Relaxed point defects in Hg2CdS3 (Cc)

Each is one defect in a periodic cell, named by the atoms that it adds and removes. Nearby atoms may have rearranged, and its site needn't be the most stable one. Unless it was free, the lattice is the bulk crystal's, which may come from another functional.

One interstitial Se atom (Cd8Hg16S24Se, charge -2), loosely relaxed in r2SCAN+rVV10:
49
Lattice="6.0081 -6.2342 -6.7921 6.0081 6.2342 -6.7921 8.391 -6.2342 6.7931" pbc="T T T"
Hg 10.855 -0.969 -10.175
S 9.733 -3.129 -9.33
S 13.226 -1.025 -9.346
S 9.665 1.094 -9.303
Cd 13.11 -0.964 -6.854
Hg 9.412 -3.065 -6.767
Hg 9.365 1.114 -6.7
Hg 12.971 -5.087 -6.6
Cd 5.963 -1.027 -6.586
Hg 16.637 -3.216 -6.387
S 8.152 3.237 -6.356
S 8.314 -5.241 -6.187
S 11.886 -2.989 -5.899
S 11.878 1.042 -5.873
S 8.373 -1.007 -5.799
S 15.404 -5.302 -5.725
Se 10.5 -7.61 -4.741
Cd 8.777 -5.538 -3.655
Hg 8.816 3.244 -3.553
Cd 5.029 1.095 -3.399
Hg 5.168 -3.183 -3.255
Hg 11.767 -3.088 -3.308
Cd 11.975 1.043 -3.33
Cd 15.646 -5.125 -3.218
Hg 12.378 -7.422 -3.082
Hg 8.153 -1.043 -3.098
S 3.665 -1.042 -2.955
S 7.447 1.368 -2.71
S 7.56 -3.456 -2.64
S 14.272 -3.114 -2.646
S 10.724 -0.97 -2.479
S 14.672 -7.288 -2.319
S 10.948 -5.199 -2.303
S 11.09 -9.517 -2.026
S 6.217 -0.945 -0.769
Cd 3.545 -1.012 -0.44
Hg 14.118 -3.172 -0.071
Hg 14.23 -11.366 0.021
Cd 10.666 -0.994 0.037
Hg 10.524 -5.062 0.147
Hg 6.92 -3.074 0.176
S 13.061 -1.019 0.837
S 9.452 -7.247 0.864
S 13.045 -5.219 0.883
S 13.163 -9.326 0.99
S 9.409 -2.983 0.99
Hg 9.575 -7.334 3.441
Hg 9.717 -3.244 3.511
S 8.389 -5.245 4.24

One interstitial Se atom (Cd8Hg16S24Se), loosely relaxed in r2SCAN+rVV10:
49
Lattice="6.0081 -6.2342 -6.7921 6.0081 6.2342 -6.7921 8.391 -6.2342 6.7931" pbc="T T T"
Hg 10.423 -0.976 -10.298
Hg 13.62 -3.087 -9.616
S 9.671 1.249 -9.459
S 9.603 -3.134 -9.367
S 12.887 -0.785 -9.283
Hg 9.634 1.088 -6.907
Hg 9.59 -3.14 -6.791
Cd 6.076 -1.021 -6.843
Cd 13.207 -0.952 -6.779
Hg 13.125 -5.211 -6.54
S 8.31 3.105 -6.153
S 8.434 -5.248 -6.019
S 15.61 -5.166 -5.998
S 12.01 -3.027 -5.973
S 8.473 -0.991 -6.01
S 12.046 1.106 -5.992
Se 9.908 3.176 -3.972
Cd 8.413 -5.321 -3.511
Cd 15.691 -4.989 -3.47
Hg 8.45 -0.753 -3.5
Cd 4.607 1.008 -3.523
Cd 12.157 1.054 -3.475
Hg 5.151 -3.023 -3.402
Hg 11.811 -3.007 -3.425
Hg 12.34 -6.94 -3.298
S 14.724 -7.148 -2.567
S 10.764 -5.165 -2.576
S 14.242 -3.159 -2.575
S 7.505 -3.073 -2.625
S 3.654 -1.109 -2.574
S 10.813 -0.867 -2.569
S 6.894 0.862 -2.394
S 11.551 -9.222 -2.292
Hg 7.196 -3.055 -0.112
Cd 10.805 -0.989 -0.051
Hg 14.379 -11.323 -0.031
Hg 10.69 -5.148 0
Hg 14.28 -3.129 0.033
Cd 3.623 -1.095 -0.029
Hg 10.741 -9.276 0.093
S 13.145 -5.261 0.767
S 9.618 -3.026 0.823
S 13.189 -0.973 0.774
S 13.257 -9.267 0.853
S 9.557 -7.229 0.888
S 5.998 -1.075 0.928
Hg 9.527 -3.163 3.372
Hg 9.639 -7.462 3.506
S 8.523 -5.284 4.213

One interstitial Se atom (Cd8Hg16S24Se, charge +2), loosely relaxed in r2SCAN+rVV10:
49
Lattice="6.0081 -6.2342 -6.7921 6.0081 6.2342 -6.7921 8.391 -6.2342 6.7931" pbc="T T T"
Hg 14.437 -2.972 -10.199
Hg 10.733 -1.044 -10.124
S 9.523 1.028 -9.402
S 9.479 -3.106 -9.34
S 13.159 -1.003 -9.336
Hg 14.257 -5.198 -7.432
Hg 8.681 -3.211 -6.964
Hg 9.672 1.011 -6.907
Cd 13.194 -1.135 -6.844
Hg 6.142 2.987 -6.653
Se 11.211 -4.687 -6.159
S 11.995 -6.799 -6.002
S 8.101 -5.407 -5.974
S 8.365 -0.986 -5.987
S 16.031 -5.226 -5.858
S 12.005 0.919 -5.928
S 8.548 3.057 -5.92
S 12.879 -3.357 -5.602
Hg 11.861 -7.205 -3.454
Cd 8.348 -5.177 -3.466
Hg 4.614 -3.119 -3.463
Hg 8.393 -1.182 -3.453
Cd 15.478 -5.192 -3.376
Cd 11.962 1.071 -3.403
Hg 15.406 -9.282 -3.332
Cd 4.705 1.068 -3.241
Hg 12.069 -3.072 -3.034
S 7.215 1.043 -2.772
S 7.08 -3.142 -2.618
S 10.76 -0.988 -2.553
S 10.819 -9.326 -2.547
S 14.269 -7.2 -2.525
S 10.701 -5.13 -2.51
S 3.568 -1.032 -2.543
S 14.503 -3.109 -2.398
Hg 7.405 -3.561 -0.215
Hg 14.001 -11.595 -0.041
Hg 10.951 -9.145 0.006
Cd 14.328 -7.145 0.001
Hg 10.806 -5.191 0.049
Cd 10.869 -1.191 -0.033
Cd 3.53 -1.102 -0.05
S 13.323 -9.315 0.822
S 9.564 -7.253 0.868
S 9.546 -3.095 0.903
S 13.182 -1.244 0.918
S 13.158 -5.183 0.996
Hg 9.538 -7.248 3.425
S 8.322 -5.196 4.237

One interstitial Se atom (Cd8Hg16S24Se, charge +4), loosely relaxed in r2SCAN+rVV10:
49
Lattice="6.0081 -6.2342 -6.7921 6.0081 6.2342 -6.7921 8.391 -6.2342 6.7931" pbc="T T T"
Hg 10.623 -0.972 -10.075
Hg 13.546 -3.272 -9.615
S 9.664 -3.169 -9.38
S 13.161 -0.938 -9.366
S 9.653 1.177 -9.298
Hg 9.441 -3.066 -6.863
Hg 6.043 -5.256 -6.807
Cd 13.136 -1.099 -6.818
Hg 9.68 1.064 -6.777
Hg 13.227 -4.992 -6.669
Cd 6.056 -1.061 -6.745
Hg 16.792 -3.108 -6.266
S 8.457 -5.245 -6.048
S 8.43 -0.956 -5.95
S 12.052 0.985 -5.956
S 15.58 -5.258 -5.897
S 11.876 -3.094 -5.931
S 8.684 3.286 -5.738
Se 10.114 -8.022 -4.466
Cd 8.409 -5.184 -3.546
Hg 4.951 -3.135 -3.498
Hg 8.673 -1.157 -3.475
Cd 4.775 0.999 -3.463
Cd 12.027 1.135 -3.473
Hg 12.044 -2.991 -3.398
Cd 15.692 -5.237 -3.347
S 3.519 -1.101 -2.933
S 10.815 -9.18 -2.76
Hg 12.487 -6.588 -2.732
S 14.462 -3.173 -2.579
S 7.299 -3.119 -2.625
S 14.682 -7.391 -2.496
S 10.725 -5.03 -2.486
S 10.932 -0.905 -2.507
S 7.108 0.67 -2.396
Cd 3.508 -0.89 -0.53
Hg 13.933 -3.04 -0.167
Hg 7.27 -3.324 -0.129
Cd 10.864 -0.987 -0.005
Hg 10.779 -5.136 0.171
S 13.233 -9.381 0.733
S 9.531 -7.246 0.738
S 13.251 -5.218 0.807
S 9.593 -3.006 0.783
S 5.77 -1.278 0.9
S 13.206 -0.99 0.942
Hg 9.378 -7.227 3.303
Hg 9.697 -3.341 3.257
S 8.35 -5.171 4.245

One interstitial Se atom (Cd8Hg16S24Se, charge +1, atomic moments summing to 0.7 μB), loosely relaxed in r2SCAN+rVV10:
49
Lattice="6.0081 -6.2342 -6.7921 6.0081 6.2342 -6.7921 8.391 -6.2342 6.7931" pbc="T T T"
Hg 10.93 -0.956 -10.092
S 9.733 -3.082 -9.393
S 9.632 1.077 -9.352
S 13.333 -0.973 -9.348
Hg 16.617 -3.219 -7.09
Cd 6.255 -0.73 -7.011
Hg 9.711 -3.201 -6.859
Cd 13.249 -1.015 -6.829
Hg 9.755 1.181 -6.774
Hg 13.201 -5.162 -6.744
S 15.65 -5.241 -5.987
S 6.073 -3.17 -5.956
S 8.449 3.189 -5.989
S 8.508 -5.206 -5.921
S 12.096 -3.058 -5.945
Se 8.609 -0.983 -5.898
Cd 15.662 -5.114 -3.476
Cd 12.039 1.02 -3.469
Hg 8.389 3.144 -3.456
Hg 11.966 -7.141 -3.403
Cd 8.417 -5.106 -3.415
Hg 12.03 -3.053 -3.399
Cd 4.896 1.069 -3.446
Hg 15.701 -9.276 -3.313
Hg 8.394 -1.003 -3.239
Hg 4.772 -2.949 -2.777
S 10.875 -9.338 -2.732
S 14.438 -7.186 -2.675
S 10.81 -5.103 -2.55
S 14.46 -3.101 -2.574
S 10.864 -0.982 -2.535
S 7.24 1.11 -2.52
S 7.248 -3.099 -2.448
S 3.569 -0.805 -2.409
Hg 14.545 -11.774 -0.301
Hg 10.806 -5.207 0.004
Hg 14.42 -3.109 -0.026
Cd 10.905 -1.026 -0.023
Hg 7.409 -3.094 0.134
Cd 3.707 -1.001 0.108
S 9.63 -7.293 0.763
S 6.136 -5.169 0.814
S 13.25 -5.187 0.825
S 6.099 -1.047 0.843
S 9.786 -3.074 0.893
S 13.264 -1.028 0.896
S 12.593 -8.878 1.316
Hg 9.656 -7.323 3.287
S 8.461 -5.178 4.051

One interstitial Se atom (Cd8Hg16S24Se, charge +3, atomic moments summing to 0.7 μB), relaxed in r2SCAN+rVV10:
49
Lattice="6.0081 -6.2342 -6.7921 6.0081 6.2342 -6.7921 8.391 -6.2342 6.7931" pbc="T T T"
Hg 10.752 -1.456 -10.424
S 9.691 0.93 -9.874
S 9.4 -3.187 -9.315
Hg 14.436 -2.997 -9.326
S 13.055 -0.995 -9.288
Hg 10.641 0.893 -7.726
Hg 9.886 -3.565 -6.919
Cd 6.054 -0.926 -6.824
S 8.366 2.772 -6.83
Hg 16.987 -3.261 -6.685
Cd 13.326 -1.101 -6.722
Hg 13.151 -5.337 -6.521
S 15.623 -5.26 -5.971
S 8.414 -5.322 -5.92
S 12.054 -3.116 -5.889
S 8.482 -0.597 -5.907
Se 8.574 1.449 -5.15
Hg 4.688 -2.934 -3.546
Cd 8.369 -5.24 -3.399
Cd 15.572 -5.221 -3.437
Cd 11.836 0.946 -3.419
Cd 4.735 1.059 -3.359
Hg 11.822 -3.195 -3.339
Hg 11.978 -7.232 -3.242
Hg 8.24 -1.1 -2.958
S 14.319 -3.17 -2.748
S 7.081 -3.233 -2.556
S 10.85 -9.409 -2.502
S 14.403 -7.23 -2.531
S 10.697 -5.241 -2.463
S 10.706 -1.081 -2.535
S 3.562 -1.015 -2.467
S 7.076 1.063 -2.36
Hg 13.941 -3.292 -0.307
Hg 14.438 -11.431 -0.091
Hg 7.403 -3.041 -0.033
Cd 10.885 -1.025 -0.005
Hg 10.629 -5.283 0.119
Cd 3.631 -1.149 0.079
S 13.309 -1.098 0.709
S 13.396 -9.302 0.758
S 6.194 -5.211 0.85
S 9.675 -7.444 0.872
S 13.118 -5.265 0.917
S 9.717 -3.078 0.885
S 5.967 -1.196 0.969
Hg 9.575 -7.283 3.429
Hg 9.286 -3.165 3.39
S 8.245 -5.281 4.17
